Relaxed point defects in Ba5B3CO9N (C2221)

Each is one defect in a periodic cell, named by the atoms that it adds and removes. Nearby atoms may have rearranged, and its site needn't be the most stable one. Unless it was free, the lattice is the bulk crystal's, which may come from another functional.

N in place of one Ba atom (B12Ba19C4N5O36, charge -1), loosely relaxed in r2SCAN:
76
Lattice="-10.4753 0 0 -5.2376 -7.3718 8.0152 -5.2376 7.3718 8.0152" pbc="T T T"
O -5.358 -0.006 0.114
B -3.97 -0.038 0.075
O -3.262 -0.138 1.264
N -10.573 -0.76 1.865
O -7.302 0.171 2.854
O -11.959 2.308 2.944
N -8.424 0.608 3.848
B -12.618 3.158 3.779
O -3.391 -2.833 3.914
Ba -12.919 0.074 4.014
B -6.482 0.084 3.982
O -6.591 3.205 3.953
O -6.835 -2.937 4.073
O -5.175 -0.065 4.059
B -12.548 -3.124 4.273
O -3.413 2.808 4.252
Ba -9.179 -1.861 4.593
O -11.814 -2.193 4.978
O -7.415 0.299 5.008
C -10.377 1.76 5.882
Ba -10.398 5.124 5.948
Ba -10.462 -5.368 6.023
Ba -5.21 -2.225 6.035
N -10.451 0.589 6.004
Ba -5.265 2.176 6.054
O -13.702 0.042 6.769
O -14.49 5.164 7.124
O -9.183 -2.163 7.158
Ba -11.883 -1.825 7.509
Ba -6.725 5.491 7.562
B -8.395 -3.129 7.765
B -13.684 4.262 7.792
O -12.312 -4.588 7.911
O -14.116 -2.999 7.915
O -5.313 -0.034 7.936
B -14.397 -0.008 7.971
O -7.107 2.748 8.015
O -8.98 4.266 7.972
O -8.938 -4.36 8.056
O -7.064 -2.838 8.058
O -14.191 3.016 8.104
O -12.365 4.586 8.103
B -13.661 -4.289 8.175
Ba -7.91 -0.055 8.173
B -8.435 3.043 8.305
Ba -11.885 1.867 8.444
Ba -6.641 -5.594 8.549
O -14.52 -5.213 8.673
O -9.216 2.128 8.981
O -13.729 -0.012 9.189
Ba -10.541 -5.089 10.016
C -10.439 -1.72 10.022
Ba -15.674 2.089 10.049
Ba -10.463 5.201 10.007
C -15.631 5.459 10.036
Ba -15.602 -2.389 10.087
N -10.505 -0.548 10.099
O -7.252 -0.051 10.815
O -11.716 2.339 11.004
Ba -9.038 1.855 11.519
B -12.536 3.173 11.745
O -13.736 -2.605 11.915
B -17.045 -0.036 12.025
O -15.659 -0.046 12.028
Ba -12.997 0.035 11.994
O -17.228 3.026 11.976
O -17.309 -2.992 12.134
O -13.815 2.754 12.109
B -12.464 -3.007 12.292
Ba -9.113 -1.857 12.608
O -11.743 -2.078 13.072
O -17.728 0.038 13.236
N -10.499 0.625 13.942
C -10.617 1.797 13.948
O -13.796 0.008 14.877
Ba -18.471 0.017 16.01

N in place of one Ba atom (B12Ba19C4N5O36, charge -3), loosely relaxed in r2SCAN:
76
Lattice="-10.4753 0 0 -5.2376 -7.3718 8.0152 -5.2376 7.3718 8.0152" pbc="T T T"
O -3.32 0.058 1.356
C -10.53 -1.551 2.14
N -10.564 -0.379 2.166
O -7.373 -0.136 3
O -11.743 2.197 3.189
Ba -9.082 1.844 3.572
B -12.581 3.132 3.76
O -3.425 -2.722 3.862
O -6.789 -3.202 3.997
Ba -13.059 0.038 3.975
O -6.798 2.992 3.997
B -6.64 -0.05 4.143
O -5.247 0.001 4.082
O -3.404 2.775 4.113
B -12.589 -3.058 4.182
Ba -9.08 -2.006 4.546
O -11.812 -2.186 4.923
O -7.254 -0.053 5.389
Ba -5.314 -2.178 5.934
C -5.135 -5.482 6.046
N -10.487 0.509 5.979
C -10.696 1.665 6.045
Ba -5.223 2.026 5.984
Ba -11.003 -5.41 6.163
Ba -10.962 5.267 6.208
O -13.718 0.124 6.782
O -14.143 4.956 6.865
O -9.284 -2.255 7.093
Ba -11.901 -1.774 7.458
Ba -6.274 5.134 7.616
B -8.47 -3.167 7.751
O -14.242 -2.857 7.785
B -13.617 4.106 7.79
O -5.342 -0.035 7.921
O -7.199 2.66 7.916
O -8.885 4.395 7.886
O -7.153 -2.78 8.046
B -14.44 -0.027 7.964
Ba -7.988 -0.029 7.994
B -8.54 7.354 8.017
O -8.938 -4.414 8.076
O -12.366 -4.267 8.118
O -14.382 3.019 8.2
B -8.504 3.114 8.192
O -12.325 4.22 8.26
B -13.693 -3.99 8.372
Ba -6.481 -5.369 8.631
Ba -11.979 1.718 8.644
O -9.367 2.233 8.825
O -13.799 -0.128 9.188
O -14.475 -4.679 9.253
Ba -10.661 -5.391 9.871
Ba -10.648 5.486 9.874
Ba -15.639 -2.082 10.036
C -10.593 -1.698 10.01
N -10.422 -0.536 9.953
Ba -15.693 1.981 10.104
O -7.168 0.022 10.541
O -11.902 1.916 11.208
Ba -9.13 1.932 11.379
B -17.128 0.025 11.832
B -12.612 2.936 11.808
O -17.304 3.097 11.819
O -17.354 -2.954 11.96
O -13.815 -2.74 12.013
O -15.75 -0.062 12.014
O -13.936 2.704 12.191
B -12.526 -3.131 12.341
Ba -9.129 -1.8 12.489
Ba -13.138 -0.043 12.571
O -17.955 0.194 12.898
O -11.704 -2.27 13.058
N -10.352 0.753 13.771
O -14.925 -0.044 15.234
O -12.647 -0.005 15.268
N -16.318 -0.017 15.945

N in place of one Ba atom (B12Ba19C4N5O36, charge -2, atomic moments summing to 0.7 μB), loosely relaxed in r2SCAN:
76
Lattice="-10.4753 0 0 -5.2376 -7.3718 8.0152 -5.2376 7.3718 8.0152" pbc="T T T"
N -6.079 0.226 0.281
O -3.382 0.03 1.279
C -10.555 -1.697 2.134
N -10.643 -0.526 2.09
O -7.416 -0.2 3.105
O -11.8 2.152 3.08
Ba -9.098 1.788 3.368
B -12.585 3.099 3.702
O -3.409 -2.724 3.858
O -6.787 -3.116 4.021
Ba -13.079 0.015 4
O -5.241 0.04 4.083
O -3.414 2.78 4.071
O -6.84 2.93 4.064
B -12.584 -3.049 4.236
B -6.628 -0.051 4.208
Ba -9.074 -1.959 4.574
O -11.821 -2.162 4.972
O -7.179 -0.071 5.48
Ba -5.284 -2.145 5.942
C -10.476 1.755 5.949
Ba -10.551 5.027 5.937
N -10.455 0.579 5.967
Ba -5.184 2.081 6.071
Ba -10.957 -5.348 6.157
O -13.672 0.166 6.824
O -14.407 4.821 6.914
O -9.256 -2.213 7.135
Ba -11.864 -1.739 7.503
Ba -6.428 5.358 7.533
B -13.602 4.09 7.739
B -8.473 -3.158 7.772
O -14.189 -2.814 7.758
O -12.254 4.342 7.944
O -8.883 4.379 7.919
B -14.361 0.007 8.025
Ba -7.932 -0.021 8.032
O -5.267 -0.002 8.018
O -7.089 2.762 7.987
B -8.857 7.319 7.972
O -8.991 -4.4 8.069
O -7.144 -2.835 8.076
O -12.353 -4.242 8.207
B -13.703 -3.982 8.331
O -14.164 2.954 8.308
B -8.417 3.127 8.251
Ba -6.607 -5.485 8.522
Ba -11.864 1.787 8.555
O -9.241 2.21 8.877
O -14.59 -4.71 9.076
O -13.682 -0.109 9.233
Ba -10.73 5.454 9.918
Ba -15.671 -2.101 9.958
N -10.417 -0.561 10.036
Ba -10.576 -5.205 10.062
C -10.499 -1.734 10.081
Ba -15.692 2.079 10.118
O -7.147 0.01 10.623
O -11.803 2.075 11.102
Ba -9.08 1.906 11.436
B -12.565 3.014 11.774
B -17.05 0.008 11.89
O -17.289 3.089 11.937
O -17.307 -3.015 11.955
O -13.856 -2.814 11.98
O -15.666 -0.093 12.008
Ba -13.036 -0.04 12.143
O -13.871 2.711 12.156
B -12.557 -3.175 12.336
Ba -9.054 -1.801 12.566
O -11.743 -2.26 12.979
O -17.824 0.162 13.004
N -10.463 0.608 13.834
C -10.445 1.771 14.002
O -13.218 0.01 14.963
O -15.453 -0.166 15.492

N in place of one C atom (B12Ba20C3N5O36, charge +1), loosely relaxed in r2SCAN:
76
Lattice="-10.4753 0 0 -5.2376 -7.3718 8.0152 -5.2376 7.3718 8.0152" pbc="T T T"
O -5.223 0.024 0.087
O -3.077 -0.093 1.172
N -10.442 -1.726 1.981
N -10.466 -0.612 2.014
O -7.404 -0.094 2.837
O -11.752 2.126 3.062
Ba -9.063 1.965 3.524
B -12.506 3.065 3.754
O -3.356 -2.757 3.937
O -5.258 0.023 3.919
O -6.744 3.038 3.945
B -6.645 -0.01 4.001
O -6.746 -3.036 4.087
Ba -13.095 0.032 4.07
O -3.35 2.771 4.11
B -12.496 -3.057 4.213
Ba -9.033 -1.89 4.589
O -11.696 -2.118 4.843
O -7.243 0.036 5.254
Ba -10.442 -5.326 5.993
Ba -5.248 -2.143 6.026
N -10.483 0.543 6.023
C -10.485 1.72 6.013
Ba -5.27 2.044 6.02
Ba -10.457 5.221 6.009
O -13.759 0.015 6.764
O -9.254 -2.188 7.095
O -14.494 5.254 7.182
Ba -6.692 5.471 7.44
Ba -11.927 -1.897 7.476
B -8.46 -3.089 7.777
B -13.691 4.312 7.805
O -12.365 -4.604 7.911
O -7.121 2.784 7.946
O -8.967 4.336 7.935
O -14.238 -3.086 7.972
B -14.395 -0.012 7.999
Ba -7.985 0.01 8.04
O -5.309 -0.003 8.033
B -9.073 7.362 8.023
O -8.97 -4.334 8.078
O -7.146 -2.752 8.104
O -14.227 3.082 8.123
O -12.357 4.616 8.082
B -13.685 -4.313 8.269
B -8.442 3.105 8.271
Ba -6.65 -5.407 8.494
Ba -11.905 1.904 8.514
O -14.439 -5.254 8.959
O -9.224 2.204 8.965
O -13.695 -0.047 9.194
Ba -10.477 -5.198 10.018
Ba -15.713 -2.037 10.018
C -10.475 -1.762 10.021
N -10.474 -0.584 10.026
Ba -15.716 2.059 10.02
Ba -10.472 5.304 10.01
O -7.257 -0.048 10.842
O -11.727 2.205 11.07
Ba -9.043 1.904 11.503
B -12.508 3.104 11.768
O -13.807 -2.753 11.936
O -17.194 3.087 11.904
B -17.032 -0.01 12.037
O -15.642 -0.003 12.005
Ba -12.977 0.007 11.999
O -17.19 -3.081 12.07
O -13.829 2.782 12.095
B -12.493 -3.09 12.262
Ba -9.029 -1.894 12.569
O -11.701 -2.19 12.947
O -17.671 0.017 13.27
N -10.462 0.542 14
C -10.468 1.719 14.02
O -13.712 0.037 14.786
Ba -18.329 0.034 15.969

Ba in place of one O atom (B12Ba21C4N4O35, charge -2), relaxed in r2SCAN:
76
Lattice="-10.4753 0 0 -5.2376 -7.3718 8.0152 -5.2376 7.3718 8.0152" pbc="T T T"
B -3.954 0.041 0.093
O -3.299 0.031 1.312
C -10.405 -1.651 1.899
N -10.489 -0.474 1.86
O -7.268 -0.009 2.805
O -11.779 2.321 3.046
Ba -9.124 1.841 3.582
B -12.59 3.148 3.807
O -3.383 -2.758 3.858
O -6.762 -2.932 4.038
O -5.186 0.031 4.002
Ba -13.04 0.056 3.954
B -6.57 0.053 4.007
B -12.53 -3.095 4.089
O -3.398 2.745 4.149
O -6.795 3.063 4.107
Ba -9.015 -1.759 4.362
O -11.668 -2.142 4.6
O -7.245 0.108 5.219
C -5.176 -5.42 6.042
Ba -10.585 -5.278 5.994
Ba -5.221 -2.179 6.031
N -10.484 0.712 6.069
C -10.593 1.908 6.057
Ba -5.186 2.017 6.076
Ba -10.582 5.16 6.119
O -9.078 -2.294 6.808
O -13.782 -0.041 6.773
O -14.456 5.088 7
Ba -11.675 -1.869 7.136
Ba -6.625 5.491 7.498
B -8.38 -3.177 7.603
O -12.423 -4.679 7.768
B -13.666 4.247 7.773
O -8.903 -4.421 7.881
O -7.082 2.816 7.932
O -14.102 -2.978 8.009
O -7.079 -2.851 8.004
B -14.371 -0.103 8.035
Ba -8.092 -0.048 8.018
O -8.908 4.392 7.991
O -10.573 -7.329 8.053
O -5.294 -0.069 8.059
O -14.128 2.995 8.118
B -13.666 -4.269 8.238
O -12.403 4.674 8.182
B -8.397 3.144 8.29
Ba -6.626 -5.535 8.51
Ba -11.83 1.646 8.596
O -14.428 -5.121 9.01
O -9.163 2.241 8.976
N -10.343 -0.763 9.593
C -10.08 -2.015 9.687
Ba -10.406 -4.969 9.987
Ba -16.072 -2.112 10.04
Ba -15.717 2.101 9.975
Ba -10.504 5.341 10.024
Ba -12.675 -1.972 10.095
O -7.203 -0.054 10.837
O -11.763 2.267 11.124
Ba -9.126 1.788 11.496
B -12.543 3.221 11.729
O -17.3 3 11.882
O -13.883 2.931 12.021
B -17.043 0.015 12.069
O -15.651 0.029 12.103
O -17.362 -2.979 12.181
O -13.992 -2.934 12.286
Ba -9.2 -1.787 12.377
B -12.635 -3.142 12.528
Ba -13.015 0.379 12.506
O -11.875 -2.07 12.955
O -17.756 0.072 13.251
N -10.503 0.751 14.059
O -13.711 0.034 14.942
Ba -18.478 0.007 16.008

Ba in place of one O atom (B12Ba21C4N4O35, charge -4), loosely relaxed in r2SCAN:
76
Lattice="-10.4753 0 0 -5.2376 -7.3718 8.0152 -5.2376 7.3718 8.0152" pbc="T T T"
B -3.969 -0.009 0.083
O -3.355 0.055 1.324
N -10.503 -0.773 1.731
O -7.22 0.024 2.811
O -11.791 2.29 3.047
Ba -9.094 1.983 3.694
B -12.559 3.123 3.846
O -3.403 -2.758 3.899
O -6.679 3.133 3.931
Ba -13.026 0.04 3.976
B -6.565 0.089 4.031
O -6.819 -2.93 4.078
O -5.178 0.013 4.086
B -12.552 -3.092 4.153
O -3.36 2.724 4.221
Ba -9.06 -1.678 4.322
O -11.7 -2.127 4.658
B -7.27 4.088 4.814
O -7.274 0.195 5.219
C -5.239 -5.405 6.025
Ba -10.571 -5.337 6.023
Ba -5.225 -2.232 6.042
N -10.515 0.676 6.005
C -10.68 1.875 6.062
Ba -5.275 2.048 6.091
Ba -10.42 4.983 6.137
O -9.032 -2.327 6.776
O -14.426 4.973 6.95
O -13.696 -0.116 6.965
Ba -11.621 -1.944 7.199
Ba -6.626 5.416 7.394
B -8.332 -3.222 7.561
O -12.41 -4.692 7.843
O -8.86 -4.467 7.838
B -13.638 4.16 7.755
O -5.409 -0.082 7.945
O -7.032 -2.912 7.953
Ba -8.128 -0.043 8.036
Ba -13.278 7.314 8
O -10.59 7.322 8.022
O -14.108 -3.011 8.053
B -14.499 -0.094 8.09
O -14.088 2.902 8.1
O -8.856 4.407 8.233
O -12.402 4.632 8.199
B -13.679 -4.31 8.275
O -7.085 2.741 8.253
Ba -6.577 -5.637 8.513
B -8.405 3.124 8.471
Ba -11.834 1.492 8.656
O -14.441 -5.174 9.026
O -9.29 2.205 8.984
O -14.005 -0.062 9.391
N -10.321 -0.834 9.596
C -9.982 -2.08 9.663
C -15.651 5.411 9.873
Ba -10.301 -5.022 10.014
Ba -16.137 -2.035 10.029
Ba -15.695 2.166 10.056
Ba -10.548 5.333 10.075
Ba -12.584 -2.265 10.201
O -7.218 -0.018 10.884
O -11.822 2.276 11.142
Ba -9.149 1.804 11.536
B -12.594 3.212 11.788
O -17.316 3.003 11.981
B -17.084 0.026 12.134
O -13.917 2.909 12.115
O -17.298 -3.014 12.219
O -15.7 -0.002 12.197
Ba -9.164 -1.785 12.372
Ba -13.072 0.284 12.392
O -11.828 -2.029 12.784
O -17.829 0.114 13.291
N -10.528 0.757 14.009
O -13.716 -0.025 14.937

Ba in place of one O atom (B12Ba21C4N4O35, charge +3, atomic moments summing to 0.4 μB), loosely relaxed in r2SCAN:
76
Lattice="-10.4753 0 0 -5.2376 -7.3718 8.0152 -5.2376 7.3718 8.0152" pbc="T T T"
O -5.303 0.009 0.049
B -3.918 0.018 0.067
O -3.258 0.017 1.285
N -10.595 -0.298 1.849
C -10.21 -1.408 1.922
O -7.202 -0.051 2.78
O -11.797 2.388 2.989
Ba -9.218 1.605 3.489
B -12.594 3.184 3.793
Ba -2.526 0.109 3.862
O -6.545 -3.261 4.023
O -3.278 -2.704 3.954
B -6.561 0.005 4.011
O -6.937 2.933 3.973
B -12.401 -2.992 4.087
O -5.174 0.021 4.058
O -3.417 2.805 4.123
Ba -8.875 -2.085 4.298
O -11.532 -1.975 4.454
B -7.293 4.012 4.637
O -7.284 0.002 5.189
Ba -5.245 -2.121 5.982
N -10.617 0.743 6.007
C -10.602 1.921 6.037
Ba -10.512 -5.307 6.079
Ba -5.103 2.009 6.14
Ba -10.622 5.177 6.195
O -9.302 -2.317 6.814
Ba -11.841 -1.83 6.886
O -13.719 0.041 6.937
O -14.486 5.083 7.135
B -8.528 -3.113 7.63
Ba -8.057 0.071 7.744
Ba -6.66 5.445 7.686
O -7.221 -2.718 7.927
O -7.14 2.75 7.925
B -13.708 4.225 7.891
O -14.205 -2.977 7.974
O -8.956 4.338 8.025
O -12.32 -4.427 8.062
O -9.022 -4.306 8.109
B -14.435 -0.105 8.109
O -5.346 -0.048 8.078
Ba -13.208 7.331 8.054
B -13.694 -4.242 8.248
O -12.4 4.585 8.226
O -14.222 2.997 8.258
B -8.45 3.081 8.299
Ba -6.679 -5.431 8.448
Ba -11.918 1.818 8.637
O -14.422 -5.123 8.991
O -9.231 2.166 8.974
N -10.475 -0.727 9.291
O -13.795 -0.248 9.353
C -9.986 -1.614 9.889
Ba -12.717 -2.423 10.024
Ba -16.285 -2.038 9.988
Ba -10.38 -5.375 10.059
Ba -15.766 1.993 10.086
Ba -10.443 5.298 10.05
O -7.311 -0.05 10.974
O -11.686 1.871 11.211
Ba -9.023 1.973 11.547
B -12.386 2.897 11.818
O -17.146 3.1 11.988
O -15.689 -0.113 12.135
O -17.327 -2.97 12.224
B -17.08 -0.032 12.173
O -13.723 2.673 12.188
Ba -13.117 0.126 12.418
Ba -9.096 -1.806 12.656
O -11.913 -2.271 13.044
O -17.731 0.064 13.389
N -10.561 0.411 14.128
C -10.273 1.552 14.105
O -13.688 0.065 14.915

Ba in place of one N atom (B12Ba21C4N3O36, charge -2, atomic moments summing to 0.5 μB), relaxed in r2SCAN:
76
Lattice="-10.4753 0 0 -5.2376 -7.3718 8.0152 -5.2376 7.3718 8.0152" pbc="T T T"
O -5.149 -0.082 0.116
B -3.754 -0.024 0.063
O -3.011 -0.042 1.242
Ba -10.868 -0.579 2.26
O -7.364 0.024 2.942
O -11.762 2.173 2.898
Ba -9.083 2.045 3.631
B -12.522 3.119 3.558
O -3.385 2.842 3.843
O -6.729 3.09 3.914
O -5.225 0.056 4.011
O -3.374 -2.697 4.102
B -6.614 0.047 4.102
O -6.656 -3.083 4.209
B -12.494 -2.952 4.293
Ba -13.15 0.264 4.377
Ba -8.947 -1.923 4.517
O -11.663 -1.909 4.676
O -7.197 0.027 5.356
N -10.574 0.86 5.909
Ba -10.487 -5.478 6.075
Ba -5.289 -2.049 6.095
C -10.466 2.068 6.051
Ba -5.167 2.221 6.079
Ba -10.634 5.023 6.114
O -14.332 4.746 6.702
O -13.823 -0.115 6.829
O -9.416 -2.012 7.114
Ba -6.485 5.443 7.298
Ba -12.048 -2.069 7.447
B -8.645 -2.926 7.784
O -7.155 2.804 7.798
O -12.511 -4.75 8.014
O -14.469 -3.346 8.039
Ba -8.026 0.167 7.999
O -8.867 4.496 7.97
Ba -13.179 7.056 7.964
O -9.168 -4.165 8.111
O -7.307 -2.623 8.076
B -14.431 -0.023 8.081
O -5.336 0.063 8.116
O -14.124 2.75 8.066
B -13.922 4.234 8.069
O -12.345 4.503 8.208
Ba -6.77 -5.216 8.316
B -13.859 -4.564 8.325
B -8.391 3.245 8.275
Ba -11.837 1.862 8.503
O -14.59 -5.569 8.952
O -9.13 2.42 9.102
O -13.684 -0.178 9.228
C -14.824 5.053 9.223
C -10.705 -1.501 9.892
Ba -10.568 -5.332 10.016
Ba -15.741 -1.933 10.043
N -10.343 -0.391 10.035
Ba -15.644 2.424 10.039
Ba -10.509 5.233 10.047
O -7.247 0.003 10.83
O -11.708 2.189 11.13
Ba -9.007 1.941 11.592
O -13.788 -2.695 11.841
O -17.194 -3.053 11.934
B -12.44 3.061 11.902
B -17.039 0.019 12.033
Ba -13.026 0.026 11.992
O -15.654 0.007 12.052
B -12.469 -3.016 12.153
O -17.212 3.149 12.192
Ba -9.031 -1.871 12.393
O -13.719 2.721 12.35
O -11.658 -2.079 12.744
O -17.719 0.042 13.243
C -10.466 1.611 14.003
N -10.404 0.44 14.085
O -13.603 0.179 14.873

B in place of one O atom (B13Ba20C4N4O35, charge +1), loosely relaxed in r2SCAN:
76
Lattice="-10.4753 0 0 -5.2376 -7.3718 8.0152 -5.2376 7.3718 8.0152" pbc="T T T"
O -3.221 0.004 1.236
C -10.546 -1.566 2.012
N -10.437 -0.394 2.004
O -7.212 -0.025 2.819
O -11.742 2.342 3.072
Ba -9.064 1.868 3.555
B -12.57 3.137 3.842
O -6.699 -3.208 3.934
O -6.785 3.013 3.93
O -3.359 -2.748 3.963
Ba -12.978 0.033 4.03
B -6.528 0.024 4.032
O -5.143 0.013 4.034
O -3.402 2.769 4.107
B -12.516 -3.113 4.238
Ba -8.943 -1.9 4.36
O -11.657 -2.205 4.837
O -7.208 0.024 5.239
Ba -5.306 -2.286 5.913
Ba -10.436 -5.336 5.976
N -10.403 0.502 6.003
C -10.492 1.676 6.031
Ba -5.214 2.164 6.05
Ba -10.507 5.253 6.113
O -13.627 0.276 6.783
O -8.926 -2.177 6.909
O -14.442 5.291 7.156
Ba -11.45 -1.913 7.328
Ba -6.672 5.48 7.555
B -8.287 -3.105 7.709
B -14.525 -0.284 7.688
O -14.078 -2.936 7.92
B -13.682 4.369 7.853
Ba -13.159 -7.312 8.048
O -10.521 -7.302 8.036
B -9.133 -7.327 8.04
O -12.271 -4.494 7.957
O -8.925 -4.275 8.047
Ba -7.892 0.067 7.975
O -7.167 2.801 7.975
O -8.976 4.385 8.018
O -6.984 -2.836 8.126
O -15.715 0.314 8.06
O -14.235 3.158 8.198
O -12.355 4.66 8.167
B -13.54 -4.215 8.334
B -8.491 3.123 8.278
B -13.961 -1.651 8.453
Ba -11.994 1.868 8.47
Ba -6.651 -5.518 8.56
O -9.308 2.188 8.882
O -14.4 -5.013 8.991
Ba -10.413 -5.175 10.05
C -10.345 -1.759 9.991
N -10.359 -0.582 9.957
Ba -15.775 2.186 10.028
Ba -10.451 5.379 10.022
Ba -15.983 -2.187 10.274
O -7.306 -0.065 10.88
O -11.867 1.957 11.03
Ba -9.146 1.89 11.43
B -12.557 2.954 11.691
O -15.682 -0.009 12.019
O -17.301 2.992 11.969
Ba -13.028 -0.137 12.125
B -17.078 0.022 12.074
O -13.878 2.741 12.072
O -13.9 -2.85 12.162
O -17.329 -3.022 12.314
B -12.554 -3.16 12.363
Ba -9.109 -1.8 12.614
O -11.732 -2.266 13.033
O -17.709 0.089 13.302
N -10.499 0.64 14.016
C -10.422 1.814 14.05
O -13.693 0.059 14.843

B in place of one O atom (B13Ba20C4N4O35, charge +3), loosely relaxed in r2SCAN:
76
Lattice="-10.4753 0 0 -5.2376 -7.3718 8.0152 -5.2376 7.3718 8.0152" pbc="T T T"
O -3.181 -0.045 1.138
C -10.543 -1.72 1.923
N -10.282 -0.573 1.983
O -7.148 0.058 2.759
O -11.578 2.058 2.964
Ba -9.008 1.81 3.489
B -12.313 2.985 3.677
Ba -12.905 -0.076 3.931
O -3.371 -2.795 3.987
B -6.525 0.061 3.998
O -3.161 2.694 4.027
O -5.134 -0.011 4.055
O -6.759 -3.004 4.176
B -12.54 -3.158 4.307
Ba -9.059 -1.854 4.534
O -11.711 -2.254 4.954
O -7.251 0.197 5.169
N -10.481 0.577 5.924
Ba -10.387 -5.304 5.957
Ba -5.212 -2.025 6.002
C -10.478 1.752 6.01
Ba -5.122 2.07 6.046
Ba -10.536 5.234 6.109
O -13.696 0.142 6.805
O -14.527 5.047 6.886
O -9.23 -2.152 7.117
Ba -11.841 -1.661 7.398
Ba -6.784 5.401 7.43
B -13.758 4.243 7.711
B -8.431 -3.065 7.779
O -14.123 -2.986 7.916
O -7.179 2.775 7.916
O -10.535 -7.296 8.014
B -14.361 0.079 8.024
Ba -7.96 0.057 7.952
O -5.281 0.077 8.016
Ba -13.235 7.241 7.956
O -8.944 -4.308 8.101
O -7.104 -2.745 8.091
O -14.248 3.025 8.118
O -9.054 4.298 8.076
O -12.471 4.645 8.092
B -8.488 3.064 8.323
Ba -6.579 -5.455 8.408
Ba -11.893 1.988 8.53
B -13.663 -3.998 8.662
O -14.252 -5.173 8.915
O -9.219 2.111 9.011
O -13.683 0.001 9.227
O -12.345 -3.77 9.315
Ba -15.814 -1.899 9.944
Ba -15.826 2.223 10.006
Ba -10.189 -5.482 10.063
N -10.492 -0.715 10.136
Ba -10.497 5.282 10.08
C -11.06 -1.74 10.208
B -12.049 -2.953 10.435
O -7.299 -0.127 10.856
O -11.74 2.268 11.097
Ba -9.109 1.847 11.57
O -11.54 -3.734 11.759
B -12.519 3.152 11.814
Ba -13.112 0.151 11.942
O -16.985 -3.161 12.002
B -12.649 -2.906 11.989
B -17.068 -0.015 12.049
O -15.681 0.038 11.998
O -17.291 2.955 12.047
O -13.841 2.809 12.128
Ba -8.844 -2.034 12.359
O -13.353 -2.618 13.036
O -17.71 -0.026 13.277
N -10.705 -0.129 13.504
C -10.475 0.889 14.044
O -13.737 0.066 14.753
B -14.373 0.021 15.978

B in place of one O atom (B13Ba20C4N4O35, charge -1), loosely relaxed in r2SCAN:
76
Lattice="-10.4753 0 0 -5.2376 -7.3718 8.0152 -5.2376 7.3718 8.0152" pbc="T T T"
Ba -7.925 -0.004 0.023
O -5.278 -0.007 0.021
B -3.888 -0.004 0.037
O -3.227 -0.028 1.254
C -10.431 -1.729 1.99
N -10.5 -0.554 1.999
O -7.308 -0.06 2.8
O -11.731 2.208 3.069
Ba -9.078 1.855 3.556
B -12.523 3.106 3.758
O -3.342 -2.797 3.88
O -5.209 0.003 3.938
O -6.763 3.008 3.896
Ba -13 -0.012 3.969
B -6.595 -0.007 3.987
O -3.377 2.787 4.04
O -6.771 -2.959 4.077
B -12.5 -3.107 4.231
Ba -9.074 -1.877 4.554
O -11.732 -2.178 4.903
O -7.236 0.048 5.22
Ba -10.459 -5.319 5.997
Ba -5.24 -2.12 6.004
Ba -5.235 2.053 5.974
Ba -10.475 5.223 6.041
N -10.499 0.552 6.077
C -10.511 1.73 6.073
O -13.812 -0.014 6.504
O -14.425 5.28 7.041
O -9.219 -2.199 7.084
Ba -11.953 -1.929 7.468
Ba -6.634 5.45 7.504
B -13.685 4.341 7.73
O -14.252 -3.184 7.81
B -8.438 -3.112 7.762
B -14.282 -0.001 7.811
O -12.355 -4.658 7.923
O -7.128 2.754 7.863
O -15.702 -0.033 8.045
Ba -7.915 -0.026 8.049
O -14.238 3.118 8
O -8.952 4.325 7.983
O -8.955 -4.355 8.07
O -7.122 -2.793 8.098
O -12.374 4.639 8.121
B -13.683 -4.349 8.239
B -8.427 3.078 8.26
Ba -6.65 -5.488 8.537
Ba -11.934 1.964 8.587
O -14.428 -5.217 9.016
O -9.176 2.161 8.966
B -13.712 -0.078 9.322
C -10.456 -1.71 9.941
Ba -10.486 -5.236 10.001
Ba -15.647 -2.137 10.015
Ba -15.667 2.119 9.977
Ba -10.476 5.293 10.027
N -10.404 -0.539 10.053
O -7.184 -0.067 10.806
O -11.66 2.266 11.148
Ba -9.009 1.859 11.505
B -12.486 3.146 11.812
B -17.024 -0.015 12.041
O -17.201 3.028 11.963
O -17.234 -3.048 12.14
O -13.86 -2.851 12.114
O -15.643 -0.031 12.116
Ba -12.94 0.033 12.142
O -13.791 2.8 12.164
B -12.518 -3.149 12.319
Ba -9.048 -1.87 12.502
O -11.691 -2.268 12.989
O -17.751 0.061 13.226
C -10.471 1.734 14.023
N -10.462 0.558 14.054
O -13.673 0.029 14.87
